Relaxed crystal structures

SnGe9 (P2/c), relaxed in r2SCAN+rVV10:
{"group": "P2/c", "cell": {"a": 9.086, "b": 5.748, "c": 9.077, "beta": 89.98}, "sites": [["Sn", "2e", 0, 0.1162, 0.25], ["Ge", "2f", 0.5, 0.3673, 0.25], ["Ge", "4g", 0.2115, 0.1409, 0.8543], ["Ge", "4g", 0.1062, 0.6113, 0.5464], ["Ge", "4g", 0.6936, 0.6262, 0.3507], ["Ge", "4g", 0.5987, 0.1216, 0.049]]}
